Relaxed structures from a DFT study of these cases:
- (cyclopentadienyl)tris(dimethylamido)hafnium adsorbed on a full inhibitor layer of butylamine (bound by BuNH2 → C4H11N*; 1.7 per nm²) on amorphous Si3N4 with 4.3 NH2 and 4.3 NH per nm²
- the reaction [C4H10N]H* + HfCp(NMe2)3 → [C4H10N]Hf(C5H5)(NMe2)2* + HNMe2 (HfCp(NMe2)3 = (cyclopentadienyl)tris(dimethylamido)hafnium) at a full inhibitor layer of butylamine (bound by BuNH2 → C4H11N*; 1.7 per nm²) on amorphous Si3N4 with 4.3 NH2 and 4.3 NH per nm²
- the reaction N-H* + HfCp(NMe2)3 → N-Hf(C5H5)(NMe2)2* + HNMe2 (HfCp(NMe2)3 = (cyclopentadienyl)tris(dimethylamido)hafnium) at a full inhibitor layer of butylamine (bound by BuNH2 → C4H11N*; 1.7 per nm²) on amorphous Si3N4 with 4.3 NH2 and 4.3 NH per nm²
- (cyclopentadienyl)tris(dimethylamido)hafnium adsorbed on a full inhibitor layer of butylamine (bound by BuNH2 → C4H11N*; 1.7 per nm²), less one molecule per cell, on amorphous Si3N4 with 4.3 NH2 and 4.3 NH per nm²
- the reaction [C4H10N]H* + HfCp(NMe2)3 → [C4H10N]Hf(C5H5)(NMe2)2* + HNMe2 (HfCp(NMe2)3 = (cyclopentadienyl)tris(dimethylamido)hafnium) at a full inhibitor layer of butylamine (bound by BuNH2 → C4H11N*; 1.7 per nm²), less one molecule per cell, on amorphous Si3N4 with 4.3 NH2 and 4.3 NH per nm²
- the reaction N-H* + HfCp(NMe2)3 → N-Hf(C5H5)(NMe2)2* + HNMe2 (HfCp(NMe2)3 = (cyclopentadienyl)tris(dimethylamido)hafnium) at a full inhibitor layer of butylamine (bound by BuNH2 → C4H11N*; 1.7 per nm²), less one molecule per cell, on amorphous Si3N4 with 4.3 NH2 and 4.3 NH per nm²

They can include metastable forms and reference structures, such as a clean host or a free molecule. Learned potentials proposed many of the starting structures, and made any amorphous part.

A slab (C15H62HfN50Si31), relaxed in r2SCAN+rVV10 with the first 39 atoms held:
159
Lattice="10.7284 0 0 0.5929 10.8538 0 0 0 27.5" pbc="T T F"
H 2.188 4.547 6
H 5.754 2.33 6.18
H 10.494 4.261 6.169
H 3.997 7.335 6.398
H 6.981 8.052 6.417
H 3.483 2.948 6.589
H 6.258 10.457 6.727
H 5.228 4.859 6.786
Si 1.007 4.577 6.898
H 1.956 8.568 7.009
H 10.335 1.802 7.178
N 3.734 6.919 7.282
Si 5.192 1.868 7.478
N 3.711 2.662 7.536
N 8.811 6.255 7.483
H 2.967 10.382 7.474
N 5.474 0.144 7.553
H 8.732 0.884 7.605
H 11.187 8.916 7.608
N 0.959 6.191 7.706
Si 7.428 7.49 7.714
N 8.138 0.096 7.828
Si 4.791 5.75 7.882
Si 2.231 7.385 7.867
N 10.335 8.554 8.019
N 1.193 3.546 8.275
Si 10.277 6.88 8.401
N 3.258 10.443 8.433
Si 10.619 2.415 8.501
N 6.178 6.616 8.522
Si 6.697 0.455 8.707
N 6.376 2.136 8.839
Si 2.889 3.427 8.774
Si 9.291 9.658 8.783
Si 8.696 4.95 8.914
N 7.897 8.588 8.904
N 9.094 3.269 8.985
N 3.942 4.813 9.137
N 2.371 7.853 9.543
Si 2.201 0.777 9.614
N 0.483 1.077 9.573
Si 3.505 9.245 9.628
Si 7.538 2.997 9.785
N 9.804 5.963 9.775
N 7.285 4.71 9.923
N 3.044 2.235 10.015
N 5.031 8.675 10.062
Si 6.725 8.963 10.111
Si 6.473 6.217 10.229
N 7.024 10.665 10.293
N 9.591 10.432 10.4
Si 3.967 5.038 10.844
N 3.286 10.514 10.823
Si 10.529 0.105 10.958
Si 1.953 7.035 11.135
N 8.097 2.138 11.198
N 5.057 6.242 11.248
N 7.081 7.631 11.17
Si 7.737 0.403 11.258
N 2.349 5.304 11.332
Si 10.019 5.667 11.424
N 4.652 3.694 11.603
Si 4.753 7.898 11.641
Si 3.632 2.382 11.654
N 10.563 4.025 11.688
N 11.095 6.946 11.834
N 0.847 9.524 11.777
Si 9.553 2.657 12.143
N 3.065 7.953 12.158
N 10.557 1.246 12.29
H 5.33 3.827 12.341
Si 4.172 10.568 12.293
N 4.531 1.114 12.406
Si 1.43 4.196 12.374
N 8.631 5.795 12.403
N 2.215 2.656 12.631
Si 7.907 7.318 12.697
Si 10.54 8.4 12.678
N 5.191 9.214 12.743
H 6.167 9.495 12.656
N 7.256 0.234 12.92
Si 2.071 9.209 12.939
H 8.481 5.063 13.085
N 8.945 8.564 13.053
Si 1.287 1.322 13.301
H 8.186 10.156 13.276
Si 5.914 1.149 13.419
N 2.845 10.691 13.401
N 9.033 3.083 13.759
H 6.187 6.187 13.788
N 6.236 2.675 14.03
H 7.168 3.092 13.986
N 1.129 4.781 13.985
H 0.715 5.706 14.018
N 6.814 6.955 14.005
N 0.936 8.582 14.04
H 9.722 3.692 14.197
H 8.914 2.264 14.347
H 6.243 7.715 14.348
H 5.553 3.23 14.525
H 4.05 5.206 14.551
H 1.87 4.743 14.67
H 1.101 7.872 14.737
H 5.493 10.166 14.663
N 5.238 0.244 14.944
N 0.998 1.676 14.959
H 3.821 7.431 15.075
H 7.93 9.469 15.129
H 4.391 0.757 15.202
H 0.535 2.55 15.166
H 0.584 0.925 15.496
C 4.275 4.744 15.505
H 2.765 3.085 15.63
H 3.213 9.007 15.582
H 10.211 10.264 15.595
C 3.845 8.161 15.885
H 4.878 8.539 15.963
C 6.164 0.149 16.125
H 6.81 1.027 16.079
C 3.593 3.632 16.067
H 10.303 6.272 16.145
C 7.548 9.706 16.127
H 6.029 5.915 16.223
C 5.318 5.118 16.392
H 6.886 8.881 16.409
H 8.977 0.822 16.461
H 10.514 3.922 16.562
C 9.873 10.63 16.568
H 5.56 0.232 17.032
H 0.66 7.413 16.978
C 10.882 6.45 17.067
N 3.403 7.604 17.147
C 8.736 9.757 17.086
H 9.105 8.737 17.216
C 4.204 3.337 17.307
N 1.11 5.385 17.315
H 10.723 10.609 17.255
C 0.417 4.12 17.443
C 5.27 4.251 17.504
H 1.116 3.287 17.554
Hf 3.113 5.634 17.596
H 2.545 9.419 17.804
H 10.151 6.523 17.888
H 3.9 2.559 17.995
C 3.279 8.666 18.13
H 8.408 10.096 18.077
H 10.476 4.117 18.318
H 4.238 9.194 18.272
H 5.928 4.279 18.36
H 2.962 8.27 19.094
N 3.184 5.683 19.632
H 5.194 6.31 19.602
H 1.203 5.153 20.051
C 4.424 5.994 20.312
C 2.136 5.359 20.575
H 4.818 5.136 20.88
H 4.287 6.821 21.026
H 2.391 4.478 21.185
H 1.958 6.191 21.274

A slab (C4H39N47Si31), relaxed in r2SCAN+rVV10 with the first 39 atoms held:
121
Lattice="10.7284 0 0 0.5929 10.8538 0 0 0 25" pbc="T T F"
H 2.188 4.547 6
H 5.754 2.33 6.18
H 10.494 4.261 6.169
H 3.997 7.335 6.398
H 6.981 8.052 6.418
H 3.483 2.948 6.589
H 6.258 10.457 6.727
H 5.228 4.859 6.786
Si 1.007 4.577 6.898
H 1.956 8.568 7.009
H 10.335 1.802 7.179
N 3.734 6.919 7.282
Si 5.192 1.868 7.478
N 3.711 2.662 7.536
N 8.811 6.255 7.483
H 2.967 10.382 7.474
N 5.474 0.144 7.553
H 8.732 0.884 7.606
H 11.187 8.916 7.608
N 0.959 6.191 7.706
Si 7.428 7.49 7.714
N 8.138 0.096 7.828
Si 4.791 5.75 7.882
Si 2.231 7.385 7.867
N 10.335 8.554 8.019
N 1.193 3.546 8.275
Si 10.277 6.88 8.401
N 3.258 10.443 8.433
Si 10.619 2.415 8.501
N 6.178 6.616 8.522
Si 6.697 0.455 8.707
N 6.376 2.136 8.839
Si 2.889 3.427 8.774
Si 9.291 9.658 8.783
Si 8.696 4.95 8.914
N 7.897 8.588 8.904
N 9.094 3.269 8.985
N 3.942 4.813 9.137
N 2.371 7.853 9.543
Si 2.197 0.778 9.612
N 0.48 1.081 9.579
Si 3.501 9.244 9.626
Si 7.54 2.996 9.784
N 9.809 5.957 9.778
N 7.282 4.709 9.918
N 3.049 2.231 10.009
N 5.027 8.673 10.054
Si 6.721 8.963 10.108
Si 6.475 6.218 10.229
N 7.02 10.665 10.292
N 9.586 10.436 10.404
Si 3.963 5.044 10.84
N 3.275 10.513 10.819
Si 10.524 0.108 10.97
Si 1.945 7.037 11.134
N 8.092 2.141 11.201
N 5.058 6.241 11.248
N 7.079 7.633 11.169
Si 7.728 0.405 11.262
N 2.341 5.303 11.315
Si 10.013 5.671 11.433
Si 3.633 2.378 11.648
N 4.642 3.699 11.609
Si 4.743 7.896 11.634
N 10.559 4.034 11.735
N 11.093 6.947 11.844
N 0.841 9.526 11.789
Si 9.542 2.659 12.164
N 3.059 7.954 12.155
N 10.55 1.248 12.305
H 5.382 3.836 12.278
Si 4.163 10.568 12.281
N 4.529 1.111 12.399
Si 1.443 4.197 12.375
N 8.609 5.795 12.39
N 2.216 2.648 12.613
H 6.164 9.491 12.607
Si 7.898 7.322 12.702
Si 10.536 8.401 12.693
N 5.19 9.216 12.72
N 7.242 0.234 12.924
Si 2.069 9.21 12.948
H 8.488 5.092 13.108
N 8.942 8.56 13.072
Si 1.29 1.33 13.31
H 8.184 10.166 13.294
Si 5.887 1.116 13.445
N 2.848 10.69 13.405
N 8.981 3.068 13.771
H 6.023 6.374 13.797
N 1.27 4.783 14.009
N 6.81 6.973 14.012
H 7.075 3.077 14.073
H 0.924 5.734 14.065
N 0.938 8.582 14.05
N 6.168 2.613 14.164
H 9.652 3.668 14.243
H 8.864 2.237 14.341
H 5.41 3.238 14.388
H 5.603 10.002 14.505
H 2.115 4.717 14.563
H 6.479 7.742 14.573
H 1.1 7.886 14.76
N 5.173 0.098 14.883
H 4.219 0.447 15.028
N 1.025 1.73 14.956
H 0.732 2.674 15.167
H 8.012 9.572 15.405
H 0.55 1.048 15.531
H 7.912 0.386 15.553
C 7.929 10.454 16.051
C 5.895 0.047 16.192
H 10.301 9.227 16.498
H 5.844 1.048 16.621
H 5.933 10.219 16.843
H 9.956 0.029 17.032
C 10.06 9.94 17.289
C 8.555 10.139 17.406
H 8.088 9.237 17.814
H 7.747 0.094 18.115
H 10.495 9.587 18.226

A slab (C15H62HfN50Si31), relaxed in r2SCAN+rVV10 with the first 39 atoms held:
159
Lattice="10.7284 0 0 0.5929 10.8538 0 0 0 27.5" pbc="T T F"
H 2.188 4.547 6
H 5.754 2.33 6.18
H 10.494 4.261 6.169
H 3.997 7.335 6.398
H 6.981 8.052 6.417
H 3.483 2.948 6.589
H 6.258 10.457 6.727
H 5.228 4.859 6.786
Si 1.007 4.577 6.898
H 1.956 8.568 7.009
H 10.335 1.802 7.178
N 3.734 6.919 7.282
Si 5.192 1.868 7.478
N 3.711 2.662 7.536
N 8.811 6.255 7.483
H 2.967 10.382 7.474
N 5.474 0.144 7.553
H 8.732 0.884 7.605
H 11.187 8.916 7.608
N 0.959 6.191 7.706
Si 7.428 7.49 7.714
N 8.138 0.096 7.828
Si 4.791 5.75 7.882
Si 2.231 7.385 7.867
N 10.335 8.554 8.019
N 1.193 3.546 8.275
Si 10.277 6.88 8.401
N 3.258 10.443 8.433
Si 10.619 2.415 8.501
N 6.178 6.616 8.522
Si 6.697 0.455 8.707
N 6.376 2.136 8.839
Si 2.889 3.427 8.774
Si 9.291 9.658 8.783
Si 8.696 4.95 8.914
N 7.897 8.588 8.904
N 9.094 3.269 8.985
N 3.942 4.813 9.137
N 2.371 7.853 9.543
Si 2.205 0.777 9.618
N 0.482 1.076 9.574
Si 3.508 9.245 9.629
Si 7.538 2.994 9.783
N 9.813 5.954 9.777
N 3.04 2.238 10.021
N 7.3 4.718 9.959
N 5.034 8.67 10.053
Si 6.724 8.965 10.111
Si 6.458 6.223 10.223
N 7.016 10.667 10.286
N 9.58 10.426 10.395
Si 3.954 5.037 10.849
N 3.306 10.517 10.823
Si 10.515 0.103 10.941
Si 1.958 7.033 11.125
N 8.096 2.139 11.185
N 5.051 6.239 11.24
N 7.066 7.63 11.182
Si 7.727 0.404 11.253
N 2.335 5.304 11.314
Si 10.047 5.664 11.431
N 4.619 3.699 11.633
Si 4.761 7.897 11.635
Si 3.612 2.378 11.669
N 10.592 4.021 11.699
N 0.861 9.528 11.745
N 11.103 6.955 11.838
Si 9.55 2.659 12.148
N 3.071 7.956 12.145
N 10.512 1.225 12.288
Si 4.189 10.574 12.299
N 4.533 1.126 12.424
H 5.271 3.824 12.399
Si 1.455 4.215 12.433
H 8.05 5.016 12.442
N 8.689 5.802 12.486
N 2.18 2.625 12.646
H 6.176 9.505 12.647
Si 7.909 7.327 12.707
Si 10.554 8.417 12.666
N 5.202 9.214 12.738
N 7.229 0.224 12.894
Si 2.084 9.223 12.914
N 8.965 8.551 13.05
Si 1.237 1.296 13.274
H 8.173 10.184 13.301
Si 5.924 1.175 13.431
N 2.852 10.7 13.392
N 9.012 3.066 13.756
H 1.213 5.95 13.755
H 9.173 4.057 13.905
N 6.268 2.72 13.987
N 1.417 4.969 13.991
H 6.415 6.063 14.03
N 6.815 6.994 14.028
N 0.946 8.615 14.018
H 7.28 2.939 14.065
H 6.064 7.651 14.196
H 9.614 2.576 14.419
H 5.66 3.189 14.648
H 3.578 7.145 14.643
H 3.078 2.821 14.667
H 5.753 10.121 14.731
H 1.149 7.959 14.763
N 0.659 1.624 14.88
H 9.959 6.116 14.864
N 5.333 0.249 14.974
H 4.286 5.136 15.101
H 8.074 0.453 15.231
H 4.409 0.641 15.191
H 0.158 0.813 15.236
H 3.35 8.698 15.439
H 1.381 1.854 15.553
C 3.427 3.148 15.637
C 3.484 7.621 15.622
H 8.17 9.685 15.663
C 4.032 4.42 15.875
N 10.105 6.033 15.874
H 9.399 4.037 16.011
Hf 1.683 5.175 16.035
H 8.122 5.277 16.001
H 10.332 8.135 16.043
C 8.182 10.723 16.018
C 6.172 0.371 16.214
H 4.434 7.488 16.167
H 8.673 7.542 16.233
C 9.13 5.031 16.354
N 2.358 7.085 16.369
H 6.157 1.427 16.49
C 9.724 7.335 16.457
C 3.537 2.4 16.826
H 3.124 1.411 17
H 6.248 10.668 16.999
H 10.626 2.554 17.059
H 10.016 10.46 17.074
C 4.498 4.427 17.215
H 1.84 8.94 17.226
C 9.011 10.833 17.297
H 9.146 5.03 17.443
H 9.858 7.287 17.539
C 2.099 7.913 17.528
H 8.536 1.037 17.56
N 1.027 4.2 17.707
H 4.996 5.254 17.704
C 4.198 3.185 17.788
C 0.316 2.976 17.973
H 1.269 7.526 18.122
H 2.98 7.978 18.187
H 8.2 9.041 18.22
H 0.983 2.222 18.421
C 8.443 10.072 18.491
H 10.215 3.132 18.682
H 4.389 2.901 18.814
H 2.177 5.622 18.768
C 1.527 4.762 18.949
H 7.534 10.537 18.875
H 9.161 10.041 19.312
H 2.134 4.027 19.496
H 0.707 5.085 19.61

A slab (C4H39N47Si31), relaxed in r2SCAN+rVV10 with the first 39 atoms held:
121
Lattice="10.7284 0 0 0.5929 10.8538 0 0 0 25" pbc="T T F"
H 2.188 4.547 6
H 5.754 2.33 6.18
H 10.494 4.261 6.169
H 3.997 7.335 6.398
H 6.981 8.052 6.418
H 3.483 2.948 6.589
H 6.258 10.457 6.727
H 5.228 4.859 6.786
Si 1.007 4.577 6.898
H 1.956 8.568 7.009
H 10.335 1.802 7.179
N 3.734 6.919 7.282
Si 5.192 1.868 7.478
N 3.711 2.662 7.536
N 8.811 6.255 7.483
H 2.967 10.382 7.474
N 5.474 0.144 7.553
H 8.732 0.884 7.606
H 11.187 8.916 7.608
N 0.959 6.191 7.706
Si 7.428 7.49 7.714
N 8.138 0.096 7.828
Si 4.791 5.75 7.882
Si 2.231 7.385 7.867
N 10.335 8.554 8.019
N 1.193 3.546 8.275
Si 10.277 6.88 8.401
N 3.258 10.443 8.433
Si 10.619 2.415 8.501
N 6.178 6.616 8.522
Si 6.697 0.455 8.707
N 6.376 2.136 8.839
Si 2.889 3.427 8.774
Si 9.291 9.658 8.783
Si 8.696 4.95 8.914
N 7.897 8.588 8.904
N 9.094 3.269 8.985
N 3.942 4.813 9.137
N 2.371 7.853 9.543
Si 2.194 0.777 9.61
N 0.477 1.08 9.572
Si 3.5 9.247 9.629
Si 7.549 2.989 9.772
N 9.809 5.955 9.774
N 7.277 4.705 9.926
N 3.048 2.229 10.009
N 5.027 8.678 10.05
Si 6.717 8.968 10.111
Si 6.468 6.224 10.226
N 7.024 10.668 10.291
N 9.589 10.43 10.4
Si 3.946 5.056 10.85
N 3.264 10.515 10.823
Si 10.526 0.103 10.965
Si 1.943 7.042 11.131
N 8.082 2.142 11.197
N 5.049 6.255 11.229
N 7.07 7.634 11.175
Si 7.736 0.401 11.261
N 2.326 5.303 11.311
Si 10.02 5.669 11.428
Si 4.738 7.909 11.64
Si 3.604 2.386 11.659
N 4.565 3.752 11.741
N 10.555 4.031 11.72
H 5.57 3.654 11.751
N 11.092 6.949 11.837
N 0.838 9.527 11.795
Si 9.538 2.658 12.161
N 3.053 7.956 12.151
N 10.537 1.248 12.288
Si 4.158 10.579 12.285
N 4.525 1.123 12.386
Si 1.43 4.198 12.374
N 8.631 5.799 12.394
N 2.185 2.643 12.61
Si 7.892 7.316 12.692
Si 10.542 8.395 12.697
N 5.165 9.233 12.711
H 6.151 9.475 12.683
N 7.26 0.226 12.921
H 8.415 5.038 13.023
Si 2.071 9.211 12.952
N 8.948 8.535 13.082
Si 1.257 1.322 13.31
H 8.177 10.145 13.278
Si 5.9 1.125 13.41
N 2.837 10.702 13.409
N 8.999 3.068 13.771
H 6.045 6.318 13.79
H 5.449 3.349 13.883
N 6.715 7.062 13.943
H 7.098 3.048 14.037
N 1.27 4.791 14.006
N 6.155 2.651 14.077
H 0.922 5.742 14.054
N 0.944 8.572 14.051
H 9.666 3.694 14.215
H 8.957 2.236 14.353
H 2.135 4.747 14.534
H 5.632 10.033 14.601
H 1.111 7.883 14.766
N 5.301 0.13 14.904
N 0.841 1.676 14.932
H 7.086 6.989 14.88
H 7.853 9.261 15.099
H 4.426 0.564 15.198
H 0.836 2.634 15.251
H 1.111 1.019 15.645
H 7.022 0.876 15.863
C 6.294 0.082 16.037
H 9.669 7.875 15.969
C 7.559 9.58 16.104
H 6.842 8.838 16.476
H 9.526 10.297 16.557
H 5.766 0.32 16.962
C 9.447 8.192 16.991
C 8.811 9.577 16.97
H 8.774 7.457 17.439
H 10.378 8.186 17.56
H 8.575 9.905 17.99

A slab (C15H62HfN50Si31), relaxed in r2SCAN+rVV10 with the first 39 atoms held:
159
Lattice="10.7284 0 0 0.5929 10.8538 0 0 0 27.5" pbc="T T F"
H 2.188 4.547 6
H 5.754 2.33 6.18
H 10.494 4.261 6.169
H 3.997 7.335 6.398
H 6.981 8.052 6.417
H 3.483 2.948 6.589
H 6.258 10.457 6.727
H 5.228 4.859 6.786
Si 1.007 4.577 6.898
H 1.956 8.568 7.009
H 10.335 1.802 7.178
N 3.734 6.919 7.282
Si 5.192 1.868 7.478
N 3.711 2.662 7.536
N 8.811 6.255 7.483
H 2.967 10.382 7.474
N 5.474 0.144 7.553
H 8.732 0.884 7.605
H 11.187 8.916 7.608
N 0.959 6.191 7.706
Si 7.428 7.49 7.714
N 8.138 0.096 7.828
Si 4.791 5.75 7.882
Si 2.231 7.385 7.867
N 10.335 8.554 8.019
N 1.193 3.546 8.275
Si 10.277 6.88 8.401
N 3.258 10.443 8.433
Si 10.619 2.415 8.501
N 6.178 6.616 8.522
Si 6.697 0.455 8.707
N 6.376 2.136 8.839
Si 2.889 3.427 8.774
Si 9.291 9.658 8.783
Si 8.696 4.95 8.914
N 7.897 8.588 8.904
N 9.094 3.269 8.985
N 3.942 4.813 9.137
N 2.371 7.853 9.543
Si 2.205 0.775 9.619
N 0.483 1.077 9.57
Si 3.508 9.249 9.631
Si 7.551 2.99 9.766
N 9.805 5.958 9.771
N 7.276 4.705 9.926
N 3.06 2.229 10.016
N 5.03 8.666 10.04
Si 6.715 8.972 10.112
Si 6.465 6.226 10.224
N 7.009 10.672 10.286
N 9.573 10.437 10.396
N 3.302 10.522 10.83
Si 10.512 0.104 10.947
Si 3.949 5.052 10.851
Si 1.95 7.039 11.126
N 8.075 2.149 11.194
N 5.049 6.253 11.232
N 7.069 7.634 11.175
Si 7.714 0.406 11.264
N 2.334 5.3 11.321
Si 10.019 5.669 11.419
H 5.57 3.591 11.574
Si 4.745 7.914 11.638
Si 3.609 2.376 11.681
N 4.582 3.743 11.741
N 10.552 4.029 11.69
N 11.096 6.944 11.823
N 0.838 9.527 11.768
Si 9.535 2.66 12.137
N 3.056 7.956 12.144
N 10.519 1.248 12.267
Si 4.177 10.589 12.319
Si 1.418 4.195 12.361
N 8.634 5.797 12.393
N 4.527 1.139 12.477
N 2.174 2.648 12.607
Si 7.898 7.318 12.685
Si 10.55 8.392 12.676
N 5.163 9.23 12.713
H 6.147 9.46 12.792
N 7.24 0.222 12.906
Si 2.071 9.219 12.925
H 8.391 5.024 12.995
N 8.962 8.526 13.066
Si 1.224 1.315 13.288
H 8.174 10.162 13.275
N 2.811 10.715 13.391
Si 5.907 1.115 13.532
H 5.658 3.413 13.553
N 9.053 3.07 13.769
H 6.061 6.333 13.83
H 7.236 3.022 13.929
N 6.252 2.726 14.006
N 1.196 4.813 13.985
H 0.778 5.739 13.979
N 6.738 7.074 13.964
N 0.952 8.571 14.029
H 9.685 3.763 14.162
H 9.106 2.254 14.372
H 2.056 4.876 14.516
H 1.132 7.86 14.719
N 0.75 1.644 14.913
H 3.434 2.239 14.913
H 3.972 3.917 14.853
H 7.144 6.999 14.887
H 5.944 10.177 14.946
N 5.617 0.289 15.145
H 0.637 2.633 15.107
H 8.095 9.141 15.092
H 7.713 0.767 15.214
H 4.715 8.535 15.193
H 3.68 9.949 15.448
C 3.686 3.102 15.526
H 1.403 1.258 15.589
H 5.562 2.596 15.742
C 6.972 0.228 15.812
C 4.1 9.064 15.935
H 10.173 10.095 15.863
C 8.078 9.676 16.047
H 2.804 3.395 16.09
H 9.856 7.619 16.051
H 3.25 8.407 16.181
N 4.801 2.771 16.434
H 5.487 4.768 16.374
C 9.494 9.667 16.606
H 7.398 9.142 16.716
H 6.938 0.781 16.761
C 9.943 8.251 16.939
H 5.758 7.508 17.001
C 5.233 4.003 17.116
N 4.855 9.398 17.138
H 10.983 8.225 17.272
H 0.494 0.263 17.38
Hf 4.492 0.561 17.429
H 2.307 9.845 17.368
H 9.555 10.3 17.503
N 2.477 0.95 17.587
H 1.146 2.595 17.562
H 6.112 3.814 17.731
H 4.434 4.396 17.747
H 9.324 7.811 17.728
C 5.289 8.162 17.75
C 2.041 10.797 17.815
C 1.997 2.205 18.138
H 2.775 2.969 18.149
H 4.437 7.603 18.169
H 6.016 8.321 18.544
H 7.157 1.861 18.658
H 7.532 10.057 18.922
H 1.875 10.639 18.894
C 6.296 1.33 19.035
H 1.646 2.078 19.174
C 6.78 10.784 19.19
C 5.093 1.916 19.5
H 4.865 2.969 19.52
C 5.506 10.513 19.751
C 4.249 0.883 19.952
H 5.103 9.543 19.99
H 3.254 1.002 20.35

A slab (C13H55HfN49Si31), relaxed in r2SCAN+rVV10 with the first 39 atoms held:
149
Lattice="10.7284 0 0 0.5929 10.8538 0 0 0 27.5" pbc="T T F"
H 2.188 4.547 6
H 5.754 2.33 6.18
H 10.494 4.261 6.169
H 3.997 7.335 6.398
H 6.981 8.052 6.417
H 3.483 2.948 6.589
H 6.258 10.457 6.727
H 5.228 4.859 6.786
Si 1.007 4.577 6.898
H 1.956 8.568 7.009
H 10.335 1.802 7.178
N 3.734 6.919 7.282
Si 5.192 1.868 7.478
N 3.711 2.662 7.536
N 8.811 6.255 7.483
H 2.967 10.382 7.474
N 5.474 0.144 7.553
H 8.732 0.884 7.605
H 11.187 8.916 7.608
N 0.959 6.191 7.706
Si 7.428 7.49 7.714
N 8.138 0.096 7.828
Si 4.791 5.75 7.882
Si 2.231 7.385 7.867
N 10.335 8.554 8.019
N 1.193 3.546 8.275
Si 10.277 6.88 8.401
N 3.258 10.443 8.433
Si 10.619 2.415 8.501
N 6.178 6.616 8.522
Si 6.697 0.455 8.707
N 6.376 2.136 8.839
Si 2.889 3.427 8.774
Si 9.291 9.658 8.783
Si 8.696 4.95 8.914
N 7.897 8.588 8.904
N 9.094 3.269 8.985
N 3.942 4.813 9.137
N 2.371 7.853 9.543
Si 2.205 0.775 9.621
N 0.484 1.076 9.567
Si 3.509 9.25 9.637
Si 7.552 2.99 9.758
N 9.811 5.952 9.764
N 7.276 4.704 9.929
N 3.053 2.233 10.023
N 5.03 8.669 10.057
Si 6.717 8.966 10.118
Si 6.463 6.227 10.219
N 7.017 10.669 10.291
N 9.585 10.435 10.395
N 3.301 10.525 10.837
Si 3.947 5.054 10.853
Si 10.524 0.101 10.954
Si 1.948 7.044 11.131
N 8.073 2.144 11.18
N 5.046 6.256 11.231
N 7.09 7.617 11.152
Si 7.727 0.403 11.257
N 2.339 5.301 11.343
Si 10.032 5.663 11.407
H 5.568 3.568 11.49
Si 3.605 2.381 11.687
N 4.597 3.739 11.732
N 10.557 4.015 11.659
Si 4.736 7.914 11.656
N 11.092 6.949 11.813
N 0.836 9.529 11.786
Si 9.538 2.657 12.114
N 3.047 7.957 12.151
N 10.537 1.254 12.265
Si 4.175 10.585 12.335
Si 1.404 4.194 12.367
N 8.67 5.791 12.401
N 4.532 1.14 12.472
N 2.188 2.663 12.638
Si 7.902 7.298 12.665
Si 10.538 8.391 12.68
N 5.147 9.222 12.736
N 7.278 0.261 12.917
H 8.369 4.994 12.941
H 6.123 9.411 12.923
Si 2.065 9.216 12.95
N 8.943 8.523 13.06
Si 1.238 1.329 13.309
H 8.184 10.193 13.295
N 2.812 10.713 13.411
Si 5.92 1.124 13.499
H 5.572 3.424 13.551
H 5.971 6.288 13.579
N 8.98 3.065 13.723
N 6.668 6.971 13.832
H 7.162 3.096 13.924
N 1.084 4.786 13.976
H 0.563 5.657 13.981
N 0.932 8.566 14.041
N 6.18 2.775 14.059
H 9.658 3.681 14.168
H 3.794 4.956 14.201
H 8.998 2.208 14.272
H 1.907 4.921 14.545
H 1.102 7.853 14.732
H 6.828 6.993 14.825
N 0.724 1.687 14.912
H 7.505 8.934 14.908
H 5.338 5.116 15.009
N 5.616 0.492 15.143
H 0.864 2.636 15.233
C 4.267 5.009 15.189
H 5.428 10.704 15.247
H 7.703 0.398 15.428
H 1.002 1.02 15.615
H 7.764 4.718 15.61
H 9.117 7.028 15.561
H 3.935 5.938 15.675
C 7.548 9.32 15.924
H 9.683 9.392 15.93
C 7.398 10.824 15.883
N 4.002 3.84 16.02
H 3.127 1.078 16.08
H 8.776 2.365 16.422
Hf 5.548 2.557 16.363
H 1.938 4.223 16.382
C 7.483 4.184 16.507
H 6.716 8.88 16.491
C 8.892 8.938 16.536
C 9.113 7.433 16.577
H 6.757 0.331 16.919
C 8.004 2.932 16.922
C 2.881 4.056 16.918
H 10.071 7.183 17.04
H 4.068 10.476 17.037
C 3.336 0.715 17.09
H 8.333 6.923 17.15
H 5.948 5.509 17.424
C 6.537 4.604 17.465
H 8.972 9.357 17.548
H 2.748 3.198 17.573
H 3.047 4.943 17.552
H 2.429 0.888 17.69
N 4.482 1.388 17.679
C 7.369 2.58 18.131
C 6.448 3.605 18.459
H 7.554 1.682 18.702
C 4.636 0.941 19.045
H 5.372 10.704 19.096
H 5.791 3.627 19.316
H 5.487 1.411 19.532
H 3.739 1.168 19.641
